Relaxed structures: Pm-3m YB6(110) on P6422 TaSi2(0001)

4 cells of YB6(110) on 5 of TaSi2(0001), with [001] along [1-100]; the film is strained by +3.1% and +1.0% in the plane and −1.9% along its normal. The learned potential PET-MAD placed the film on the substrate, for up to three pairs of terminations. DFT then relaxed up to 6 Å on each side of the interface, with the rest of the substrate held and the rest of the film rigid, and the same atoms of each slab alone.

The interface (96 B, 60 Si, 30 Ta and 16 Y atoms), relaxed in r2SCAN+rVV10:
202
Lattice="0 8.2571 0 -11.918 -4.1285 0 0 0 38.4" pbc="T T F"
Si -8.379 -0.725 7.695
Si -3.612 -0.725 7.695
Si -10.694 0.728 7.694
Si -5.927 0.728 7.694
Si -1.16 0.728 7.694
Si -10.762 3.403 7.695
Si -5.995 3.403 7.695
Si -1.228 3.403 7.695
Si -8.311 4.857 7.694
Si -3.544 4.857 7.694
Ta -10.725 -2.064 7.802
Ta -5.958 -2.064 7.802
Ta -8.341 2.064 7.802
Ta -3.574 2.064 7.802
Ta -1.191 6.193 7.802
Si -9.531 -1.311 9.898
Si -4.764 -1.311 9.898
Ta -7.152 0 9.895
Ta -2.385 0 9.895
Si -9.536 1.307 9.898
Si -4.768 1.307 9.898
Si -0.001 1.307 9.898
Si -11.915 2.818 9.898
Si -7.148 2.818 9.898
Si -2.38 2.818 9.898
Ta -9.536 4.128 9.895
Ta -4.768 4.128 9.895
Ta -0.001 4.128 9.895
Si -7.152 5.436 9.898
Si -2.385 5.436 9.898
Si -10.778 -3.463 12.065
Ta -8.343 -2.064 12.061
Si -10.675 -0.662 12.063
Si -5.908 -0.662 12.063
Si -8.395 0.665 12.065
Si -3.627 0.665 12.065
Ta -10.726 2.064 12.061
Ta -5.959 2.064 12.061
Ta -1.192 2.064 12.061
Si -8.292 3.466 12.063
Si -3.525 3.466 12.063
Si -6.011 4.794 12.065
Si -1.244 4.794 12.065
Ta -3.576 6.193 12.061
Si -1.141 7.595 12.063
Ta -5.96 -2.063 14.248
Si -3.647 -0.655 14.245
Si -5.904 0.656 14.245
Si -1.124 0.655 14.241
Si -10.795 3.474 14.241
Si -6.015 3.474 14.245
Si -8.272 4.785 14.245
Ta -10.734 -2.059 14.251
Si -8.424 -0.65 14.259
Si -10.675 0.648 14.26
Ta -8.348 2.066 14.261
Ta -3.572 2.064 14.261
Si -1.246 3.482 14.26
Si -3.495 4.78 14.259
Ta -1.186 6.19 14.252
Si -4.745 -1.32 16.437
Ta -7.151 -0.012 16.42
Ta -2.378 -0.013 16.381
Si -4.797 1.308 16.448
Si -7.122 2.822 16.447
Ta -9.542 4.144 16.38
Ta -4.769 4.141 16.421
Si -7.173 5.45 16.433
Si -9.534 -1.329 16.453
Si -9.569 1.338 16.457
Si -0.022 1.289 16.479
Si -11.898 2.842 16.479
Si -2.352 2.793 16.458
Ta -0.002 4.13 16.473
Si -2.389 5.461 16.457
Si -8.355 0.791 18.525
Si -3.567 3.337 18.528
Ta -8.257 -2.028 18.588
Si -3.6 0.652 18.557
Si -8.321 3.477 18.555
Ta -3.672 6.154 18.602
Si -10.712 -3.362 18.674
Si -10.74 -0.832 18.69
Si -5.884 -0.606 18.669
Ta -1.192 2.035 18.716
Ta -10.727 2.095 18.715
Si -6.043 4.736 18.669
Si -1.18 4.964 18.689
Si -1.207 7.493 18.673
Ta -5.961 2.066 18.759
B -11.87 -3.299 20.636
B -11.849 -0.83 20.582
B -6.362 -0.835 20.639
B -6.215 0.762 20.628
B -5.702 3.374 20.625
B -5.537 4.97 20.631
B -0.066 4.959 20.582
B -0.043 7.429 20.636
Y -9.253 -0.071 20.97
Y -2.588 -0.044 21.041
Y -9.322 4.174 21.041
Y -2.653 4.198 20.971
B -6.875 -2.244 21.305
B -5.08 1.903 21.255
B -10.984 2.052 21.283
B -0.929 2.077 21.286
B -6.834 2.232 21.261
B -5.023 6.38 21.296
B -11.074 -2.06 21.518
B -0.838 6.19 21.52
B -9.823 2.037 22.534
B -3.874 2.003 22.487
B -8.041 2.129 22.493
B -2.092 2.092 22.535
B -8.029 -2.173 22.574
B -3.881 6.304 22.572
B -9.877 -2.066 22.667
B -2.037 6.197 22.668
Y -5.982 -0.014 23.11
Y -5.918 4.149 23.109
Y -11.912 0 23.292
B -8.881 0.82 23.427
B -3.036 3.312 23.426
Y -11.911 4.123 23.403
B -8.875 -0.849 23.456
B -2.951 -0.809 23.528
B -2.951 0.847 23.482
B -8.97 3.285 23.484
B -8.966 4.941 23.527
B -3.039 4.98 23.457
B -8.035 -2.086 24.328
B -9.812 2.016 24.296
B -8.037 2.066 24.273
B -3.895 2.066 24.266
B -2.119 2.115 24.3
B -3.892 6.218 24.324
B -9.768 -2.04 24.389
B -2.159 6.174 24.392
B -6.823 -2.07 25.41
B -11.035 -2.046 25.421
B -11.041 2.045 25.397
B -6.833 2.068 25.396
B -5.096 2.063 25.394
B -0.886 2.084 25.397
B -5.104 6.2 25.408
B -0.891 6.177 25.422
B -5.962 -0.824 26.276
B -5.963 0.824 26.276
B -0.004 0.824 26.276
B -5.962 3.304 26.276
B -0.003 3.304 26.276
B -5.963 4.953 26.276
B -0.004 4.953 26.276
B -0.003 7.433 26.276
Y -8.763 0.029 26.425
Y -2.804 0.029 26.425
Y -8.763 4.158 26.425
Y -2.804 4.158 26.425
B -11.037 -2.062 27.133
B -6.835 -2.061 27.146
B -11.037 2.066 27.133
B -6.835 2.068 27.146
B -5.078 2.066 27.133
B -0.876 2.068 27.146
B -5.078 6.195 27.133
B -0.876 6.196 27.146
B -9.798 -2.058 28.216
B -8.059 -2.058 28.236
B -9.798 2.071 28.216
B -8.059 2.071 28.236
B -3.839 2.071 28.216
B -2.1 2.071 28.236
B -3.839 6.199 28.216
B -2.1 6.199 28.236
B -8.934 -0.82 29.097
B -2.975 -0.82 29.097
B -8.936 0.834 29.094
B -2.977 0.834 29.094
B -8.934 3.308 29.097
B -2.975 3.308 29.097
B -8.936 4.962 29.094
B -2.977 4.962 29.094
Y -11.906 -4.123 29.248
Y -11.906 0.006 29.248
Y -5.947 0.006 29.248
Y -5.947 4.134 29.248
B -9.794 -2.059 30.006
B -8.081 -2.058 30.018
B -9.794 2.069 30.006
B -8.081 2.071 30.018
B -3.835 2.069 30.006
B -2.122 2.071 30.018
B -3.835 6.198 30.006
B -2.122 6.199 30.018
B -11.178 -2.06 30.799
B -6.693 -2.059 30.805
B -11.178 2.069 30.799
B -6.693 2.07 30.805
B -5.219 2.069 30.799
B -0.734 2.07 30.805
B -5.219 6.197 30.799
B -0.734 6.199 30.805

The strained slab of Pm-3m YB6(110) alone (96 B and 16 Y atoms), relaxed in r2SCAN+rVV10:
112
Lattice="0 8.2571 0 -11.918 -4.1285 0 0 0 23.04" pbc="T T F"
B -0.05 3.355 6.445
B -0.057 4.896 6.448
B -6.112 -0.781 6.514
B -6.125 0.776 6.528
B -5.761 3.34 6.492
B -5.784 4.901 6.477
B -11.913 -3.365 6.602
B -11.91 3.358 6.603
Y -8.706 -0.003 6.679
Y -2.657 -0.003 6.695
Y -9.303 4.127 6.694
Y -3.04 4.127 6.694
B -6.883 -2.172 6.99
B -11.008 -2.022 6.992
B -11.01 2.018 6.997
B -5.029 1.971 7.038
B -0.938 2.07 7.005
B -6.875 2.159 7.022
B -0.939 6.181 7.007
B -5.03 6.276 7.014
B -8.042 -2.132 8.238
B -9.862 -2.025 8.247
B -9.863 2.026 8.25
B -3.877 2.017 8.264
B -8.041 2.123 8.252
B -2.066 2.078 8.269
B -3.881 6.239 8.254
B -2.068 6.171 8.268
B -8.893 -0.835 9.136
Y -11.889 -0.002 9.089
Y -5.713 0.003 9.087
B -8.893 0.832 9.138
Y -6.124 4.117 9.076
B -3.011 4.959 9.149
B -2.94 -0.83 9.178
Y -0.055 -0.005 9.238
B -2.933 0.826 9.182
B -9.011 3.298 9.161
B -3.01 3.295 9.15
B -9.006 4.957 9.159
B -8.062 -2.094 9.993
B -9.831 -2.028 10.001
B -9.835 2.032 10.004
B -8.07 2.086 10.003
B -3.865 2.057 10.012
B -2.101 2.085 10.023
B -3.872 6.205 10.005
B -2.106 6.164 10.02
B -6.844 -2.08 11.094
B -11.043 -2.046 11.1
B -11.048 2.045 11.1
B -6.845 2.075 11.096
B -5.091 2.058 11.098
B -0.883 2.074 11.104
B -5.091 6.198 11.097
B -0.887 6.178 11.104
B -5.965 -0.827 11.97
B -5.966 0.821 11.97
B -0.007 0.821 11.97
B -5.965 3.302 11.97
B -0.006 3.302 11.97
B -5.966 4.95 11.97
B -0.007 4.95 11.97
B -0.006 7.43 11.97
Y -8.766 0.026 12.118
Y -2.807 0.026 12.118
Y -8.766 4.155 12.118
Y -2.807 4.155 12.118
B -11.04 -2.065 12.826
B -6.838 -2.063 12.84
B -11.04 2.064 12.826
B -6.838 2.065 12.84
B -5.081 2.064 12.826
B -0.879 2.065 12.84
B -5.081 6.192 12.826
B -0.879 6.194 12.84
B -9.801 -2.06 13.909
B -8.062 -2.061 13.93
B -9.801 2.068 13.909
B -8.062 2.068 13.93
B -3.842 2.068 13.909
B -2.103 2.068 13.93
B -3.842 6.197 13.909
B -2.103 6.197 13.93
B -8.937 -0.823 14.791
B -2.978 -0.823 14.791
B -8.939 0.831 14.788
B -2.98 0.831 14.788
B -8.937 3.306 14.791
B -2.978 3.306 14.791
B -8.939 4.959 14.788
B -2.98 4.96 14.788
Y -11.908 -4.126 14.942
Y -11.908 0.003 14.942
Y -5.949 0.003 14.942
Y -5.949 4.131 14.942
B -9.796 -2.062 15.7
B -8.084 -2.06 15.711
B -9.796 2.067 15.7
B -8.084 2.068 15.711
B -3.837 2.067 15.7
B -2.125 2.068 15.711
B -3.837 6.195 15.7
B -2.125 6.197 15.711
B -11.181 -2.063 16.493
B -6.696 -2.061 16.498
B -11.181 2.066 16.493
B -6.696 2.067 16.498
B -5.222 2.066 16.493
B -0.737 2.067 16.498
B -5.222 6.194 16.493
B -0.737 6.196 16.498

The interface (96 B, 60 Si, 30 Ta and 16 Y atoms), relaxed in r2SCAN+rVV10:
202
Lattice="0 8.2571 0 -11.918 -4.1285 0 0 0 35.84" pbc="T T F"
Si -8.379 -0.725 6.629
Si -3.612 -0.725 6.629
Si -10.694 0.728 6.629
Si -5.927 0.728 6.629
Si -1.16 0.728 6.629
Si -10.762 3.403 6.629
Si -5.995 3.403 6.629
Si -1.228 3.403 6.629
Si -8.311 4.857 6.629
Si -3.544 4.857 6.629
Ta -10.725 -2.064 6.737
Ta -5.958 -2.064 6.737
Ta -8.341 2.064 6.737
Ta -3.574 2.064 6.737
Ta -1.191 6.193 6.737
Si -9.531 -1.311 8.832
Si -4.764 -1.311 8.832
Ta -7.152 0 8.829
Ta -2.385 0 8.829
Si -9.536 1.307 8.833
Si -4.768 1.307 8.833
Si -0.001 1.307 8.833
Si -11.915 2.818 8.832
Si -7.148 2.818 8.832
Si -2.38 2.818 8.832
Ta -9.536 4.128 8.829
Ta -4.768 4.128 8.829
Ta -0.001 4.128 8.829
Si -7.152 5.436 8.833
Si -2.385 5.436 8.833
Si -10.778 -3.463 11
Ta -8.343 -2.064 10.996
Si -10.675 -0.662 10.998
Si -5.908 -0.662 10.998
Si -8.395 0.665 11
Si -3.627 0.665 11
Ta -10.726 2.064 10.996
Ta -5.959 2.064 10.996
Ta -1.192 2.064 10.996
Si -8.292 3.466 10.998
Si -3.525 3.466 10.998
Si -6.011 4.794 11
Si -1.244 4.794 11
Ta -3.576 6.193 10.996
Si -1.141 7.595 10.998
Ta -10.73 -2.056 13.183
Ta -5.971 -2.066 13.204
Si -8.409 -0.657 13.185
Si -3.655 -0.662 13.163
Si -10.672 0.656 13.199
Si -5.919 0.65 13.173
Si -1.121 0.666 13.169
Ta -8.335 2.063 13.179
Ta -3.579 2.072 13.166
Si -10.764 3.482 13.209
Si -5.998 3.48 13.196
Si -1.249 3.482 13.193
Si -8.298 4.781 13.221
Si -3.531 4.787 13.216
Ta -1.19 6.199 13.187
Ta -2.39 -0.03 15.277
Si -4.728 1.238 15.315
Si -11.912 -2.799 15.375
Si -4.725 -1.357 15.444
Si -9.545 -1.317 15.374
Ta -7.128 -0.052 15.368
Si -9.515 1.315 15.371
Si -7.179 2.839 15.356
Si -2.397 2.831 15.358
Ta -4.799 4.116 15.45
Ta -0.016 4.152 15.405
Si -7.16 5.426 15.422
Si -2.381 5.434 15.398
Si -0.013 6.958 15.403
Ta -9.546 4.156 15.468
Ta -5.964 1.977 17.388
Ta -8.389 -2.062 17.529
Si -10.479 -0.44 17.517
Si -3.519 0.723 17.53
Ta -1.201 2.084 17.533
Si -1.212 7.823 17.481
Si -8.316 0.71 17.564
Ta -10.713 2.108 17.56
Si -8.293 3.252 17.632
Si -3.614 3.341 17.643
Ta -3.403 6.259 17.639
Si -5.864 -0.526 17.708
Si -10.896 -3.519 17.792
Si -1.098 4.662 17.84
Si -5.925 4.82 17.871
B -11.024 -1.743 18.904
B -0.985 6.437 18.89
B -6.759 -1.785 19.075
B -5.13 6.352 19.101
B -5.147 3.048 19.221
B -6.794 3.153 19.163
B -11.341 3.242 19.307
B -0.665 3.168 19.358
B -8.075 -1.559 20.115
B -9.802 -1.536 20.097
B -2.152 6.623 20.135
B -2.085 2.74 20.217
B -9.891 2.792 20.15
B -8.113 2.913 20.181
B -3.862 6.61 20.16
B -3.871 2.815 20.253
Y -6.098 0.994 20.766
B -3.012 -0.255 20.915
B -8.938 -0.189 20.887
Y -11.862 0.945 20.927
B -3.024 1.425 20.928
B -8.939 1.494 20.884
Y -0.023 0.998 20.953
B -8.983 -2.663 21.16
B -2.954 3.891 21.212
B -9.03 3.96 21.162
Y -5.954 4.811 21.2
B -2.97 5.523 21.217
B -8.071 -1.386 21.869
B -9.842 -1.34 21.865
B -9.817 2.644 21.945
B -8.102 2.68 21.927
B -3.872 6.827 21.894
B -2.1 6.862 21.877
B -3.858 2.615 21.975
B -2.144 2.592 21.977
B -11.064 -1.366 22.997
B -6.851 -1.393 22.997
B -5.101 -1.397 23.005
B -11.053 2.668 23.027
B -6.857 2.679 23.002
B -5.111 2.669 23.016
B -0.895 2.662 23.035
B -0.883 6.876 23
B -11.896 -2.662 23.889
B -5.982 -0.184 23.897
B -5.991 1.457 23.907
B -11.909 3.945 23.883
B -5.98 3.939 23.881
B -0.051 3.946 23.889
B -5.984 5.599 23.878
B -0.051 5.595 23.89
Y -8.908 0.68 23.96
Y -3.034 0.654 23.97
Y -8.949 4.678 23.955
Y -3.021 4.674 23.962
B -11.069 -1.424 24.757
B -6.866 -1.431 24.755
B -5.109 -1.424 24.757
B -11.069 2.705 24.757
B -6.866 2.697 24.755
B -5.109 2.705 24.757
B -0.907 2.697 24.755
B -0.907 6.826 24.755
B -9.858 -1.427 25.849
B -8.089 -1.43 25.838
B -9.858 2.702 25.849
B -8.089 2.698 25.838
B -3.899 2.702 25.849
B -2.13 2.698 25.838
B -3.899 6.83 25.849
B -2.13 6.827 25.838
Y -11.65 -3.483 26.687
B -8.969 -2.668 26.674
B -8.967 -0.191 26.676
B -3.008 -0.191 26.676
Y -11.65 0.645 26.687
Y -5.691 0.645 26.687
B -8.969 1.461 26.674
B -3.01 1.461 26.674
B -8.967 3.938 26.676
B -3.008 3.938 26.676
Y -5.691 4.774 26.687
B -3.01 5.59 26.674
B -9.862 -1.427 27.62
B -8.086 -1.429 27.571
B -9.862 2.701 27.62
B -8.086 2.699 27.571
B -3.903 2.701 27.62
B -2.127 2.699 27.571
B -3.903 6.83 27.62
B -2.127 6.828 27.571
B -11.073 -1.43 28.773
B -6.942 -1.431 28.804
B -5.114 -1.429 28.773
B -11.073 2.699 28.773
B -6.942 2.698 28.804
B -5.114 2.699 28.773
B -0.983 2.698 28.804
B -0.983 6.826 28.804
Y -8.643 0.637 29.098
Y -2.684 0.637 29.098
Y -8.643 4.766 29.098
Y -2.684 4.766 29.098
B -6.017 -0.132 29.288
B -6.018 1.401 29.288
B -0.059 1.401 29.288
B -6.017 3.996 29.288
B -0.058 3.996 29.288
B -6.018 5.53 29.288
B -0.059 5.53 29.288
B -0.058 8.125 29.288

The strained slab of Pm-3m YB6(110) alone (96 B and 16 Y atoms), relaxed in r2SCAN+rVV10:
112
Lattice="0 8.2571 0 -11.918 -4.1285 0 0 0 23.04" pbc="T T F"
B -11.145 -1.47 6.512
B -6.677 -1.477 6.515
B -5.186 -1.47 6.512
B -11.145 2.658 6.512
B -6.678 2.652 6.515
B -5.186 2.658 6.512
B -0.718 2.652 6.515
B -0.718 6.78 6.515
B -9.78 -1.47 7.338
B -8.044 -1.478 7.339
B -8.044 2.65 7.339
B -2.085 2.65 7.339
B -9.78 2.659 7.338
B -3.821 2.659 7.338
B -3.821 6.788 7.338
B -2.085 6.779 7.339
Y -11.883 -3.537 8.087
Y -11.883 0.591 8.087
Y -5.924 0.591 8.087
Y -5.924 4.72 8.087
B -8.912 -2.712 8.246
B -8.912 -0.236 8.245
B -2.953 -0.236 8.245
B -8.912 1.416 8.246
B -2.953 1.416 8.246
B -8.912 3.892 8.245
B -2.953 3.892 8.245
B -2.953 5.545 8.246
B -9.795 -1.474 9.108
B -8.033 -1.474 9.106
B -9.795 2.654 9.108
B -8.033 2.655 9.107
B -3.836 2.654 9.108
B -2.074 2.654 9.107
B -3.836 6.783 9.108
B -2.074 6.783 9.106
B -11.018 -1.472 10.214
B -6.81 -1.472 10.211
B -5.059 -1.472 10.214
B -11.018 2.656 10.214
B -6.81 2.656 10.211
B -5.059 2.656 10.214
B -0.851 2.656 10.211
B -0.851 6.785 10.211
Y -8.871 0.589 11.027
Y -2.912 0.589 11.027
Y -8.871 4.717 11.027
Y -2.912 4.717 11.027
B -11.897 -2.71 11.083
B -11.9 -0.233 11.083
B -5.941 -0.233 11.083
B -11.897 1.418 11.083
B -5.938 1.418 11.083
B -11.9 3.895 11.083
B -5.941 3.896 11.083
B -5.938 5.547 11.083
B -11.029 -1.467 11.954
B -6.827 -1.475 11.951
B -5.07 -1.467 11.954
B -11.029 2.661 11.954
B -6.827 2.654 11.951
B -5.07 2.661 11.954
B -0.868 2.654 11.951
B -0.868 6.782 11.951
B -9.819 -1.47 13.045
B -8.05 -1.474 13.034
B -9.819 2.658 13.045
B -8.05 2.655 13.034
B -3.86 2.658 13.045
B -2.091 2.655 13.034
B -3.86 6.787 13.045
B -2.091 6.783 13.034
Y -11.611 -3.527 13.883
B -8.929 -2.711 13.87
B -8.928 -0.234 13.872
B -2.969 -0.234 13.872
Y -11.611 0.602 13.883
Y -5.652 0.602 13.883
B -8.929 1.417 13.87
B -2.97 1.417 13.87
B -8.928 3.894 13.872
B -2.969 3.894 13.872
Y -5.652 4.73 13.883
B -2.97 5.546 13.87
B -9.823 -1.471 14.816
B -8.047 -1.473 14.768
B -9.823 2.658 14.816
B -8.047 2.656 14.768
B -3.864 2.658 14.816
B -2.088 2.656 14.768
B -3.864 6.786 14.816
B -2.088 6.784 14.768
B -11.033 -1.473 15.97
B -6.903 -1.475 16.001
B -5.074 -1.473 15.97
B -11.033 2.655 15.97
B -6.903 2.654 16.001
B -5.074 2.655 15.97
B -0.944 2.654 16.001
B -0.944 6.783 16.001
Y -8.603 0.594 16.294
Y -2.644 0.594 16.294
Y -8.603 4.722 16.294
Y -2.644 4.722 16.294
B -5.977 -0.176 16.484
B -5.979 1.358 16.485
B -0.02 1.358 16.485
B -5.977 3.953 16.484
B -0.018 3.953 16.484
B -5.979 5.486 16.485
B -0.02 5.486 16.485
B -0.018 8.081 16.484
